Relaxed crystal structures

Y5Hf3N8 (R-3m), relaxed in r2SCAN+rVV10:
{"group": "R-3m", "cell": {"a": 6.662, "c": 16.46}, "sites": [["Y", "3a", 0, 0, 0], ["Y", "3b", 0, 0, 0.5], ["Y", "9d", 0.5, 0, 0.5], ["Hf", "9e", 0.5, 0, 0], ["N", "6c", 0, 0, 0.2578], ["N", "18h", 0.1606, 0.8394, 0.5894]]}

Hf2Tl2N (P-3m1), relaxed in r2SCAN+rVV10:
{"group": "P-3m1", "cell": {"a": 3.27, "c": 10.098}, "sites": [["N", "1a", 0, 0, 0], ["Hf", "2d", "1/3", "2/3", 0.1216], ["Tl", "2d", "2/3", "1/3", 0.3674]]}

Hf2TlN (P63/mmc), relaxed in r2SCAN+rVV10:
{"group": "P6_3/mmc", "cell": {"a": 3.246, "c": 14.708}, "sites": [["N", "2a", 0, 0, 0], ["Hf", "4f", "1/3", "2/3", 0.0838], ["Tl", "2d", "1/3", "2/3", 0.75]]}

HfTiGe2SbTe (P4/nmm), relaxed in r2SCAN+rVV10:
{"group": "P4/nmm", "origin": 2, "cell": {"a": 3.773, "c": 16.731}, "sites": [["Ge", "4f", 0.75, 0.25, 0.2444], ["Ti", "2c", 0.25, 0.25, 0.1227], ["Hf", "2c", 0.25, 0.25, 0.6287], ["Te", "2c", 0.25, 0.25, 0.9394], ["Sb", "2c", 0.25, 0.25, 0.4423]]}

HfTiGe2AsTe (P4/nmm), relaxed in r2SCAN+rVV10:
{"group": "P4/nmm", "origin": 2, "cell": {"a": 3.638, "c": 17.672}, "sites": [["Ge", "4f", 0.75, 0.25, 0.2668], ["Ti", "2c", 0.25, 0.25, 0.1516], ["Hf", "2c", 0.25, 0.25, 0.6075], ["Te", "2c", 0.25, 0.25, 0.9176], ["As", "2c", 0.25, 0.25, 0.446]]}

HfTiGe2AsTe (P4/nmm), no spin, relaxed in r2SCAN+rVV10:
{"group": "P4/nmm", "origin": 2, "cell": {"a": 3.638, "c": 17.668}, "sites": [["Ge", "4f", 0.75, 0.25, 0.2668], ["Ti", "2c", 0.25, 0.25, 0.1515], ["Hf", "2c", 0.25, 0.25, 0.6075], ["Te", "2c", 0.25, 0.25, 0.9176], ["As", "2c", 0.25, 0.25, 0.4459]]}

HfZrGe2SbTe (P4/nmm), relaxed in r2SCAN+rVV10:
{"group": "P4/nmm", "origin": 2, "cell": {"a": 3.775, "c": 18.188}, "sites": [["Ge", "4f", 0.75, 0.25, 0.265], ["Zr", "2c", 0.25, 0.25, 0.1457], ["Hf", "2c", 0.25, 0.25, 0.6188], ["Te", "2c", 0.25, 0.25, 0.9232], ["Sb", "2c", 0.25, 0.25, 0.4476]]}

HfZrGe2SbTe (P4/nmm), relaxed in r2SCAN+rVV10:
{"group": "P4/nmm", "origin": 2, "cell": {"a": 3.834, "c": 17.18}, "sites": [["Ge", "4f", 0.75, 0.25, 0.25], ["Hf", "2c", 0.25, 0.25, 0.1261], ["Zr", "2c", 0.25, 0.25, 0.6256], ["Te", "2c", 0.25, 0.25, 0.9393], ["Sb", "2c", 0.25, 0.25, 0.4437]]}

Hf2ZrGe3Sb2Te (P4/nmm), relaxed in r2SCAN+rVV10:
{"group": "P4/nmm", "origin": 2, "cell": {"a": 3.817, "c": 25.782}, "sites": [["Ge", "4f", 0.75, 0.25, 0.1674], ["Ge", "2b", 0.75, 0.25, 0.5], ["Hf", "2c", 0.25, 0.25, 0.0848], ["Hf", "2c", 0.25, 0.25, 0.4174], ["Zr", "2c", 0.25, 0.25, 0.7495], ["Te", "2c", 0.25, 0.25, 0.9592], ["Sb", "2c", 0.25, 0.25, 0.2971], ["Sb", "2c", 0.25, 0.25, 0.6277]]}

Hf2ZrGe3Sb2Te (P4/nmm), relaxed in r2SCAN+rVV10:
{"group": "P4/nmm", "origin": 2, "cell": {"a": 3.78, "c": 26.735}, "sites": [["Ge", "4f", 0.75, 0.25, 0.1798], ["Ge", "2b", 0.75, 0.25, 0.5], ["Zr", "2c", 0.25, 0.25, 0.0987], ["Hf", "2c", 0.25, 0.25, 0.4202], ["Hf", "2c", 0.25, 0.25, 0.7411], ["Te", "2c", 0.25, 0.25, 0.9481], ["Sb", "2c", 0.25, 0.25, 0.3038], ["Sb", "2c", 0.25, 0.25, 0.6243]]}

Hf2ZrGe3Sb2Te (Pnma), relaxed in r2SCAN+rVV10:
{"group": "Pnma", "cell": {"a": 6.98, "b": 11.493, "c": 9.416}, "sites": [["Zr", "4c", 0.2409, 0.25, 0.3395], ["Hf", "8d", 0.2445, 0.5828, 0.3356], ["Ge", "4c", 0.111, 0.25, 0.0399], ["Ge", "8d", 0.111, 0.5797, 0.0394], ["Te", "4c", 0.0792, 0.25, 0.6418], ["Sb", "8d", 0.0894, 0.5824, 0.6391]]}
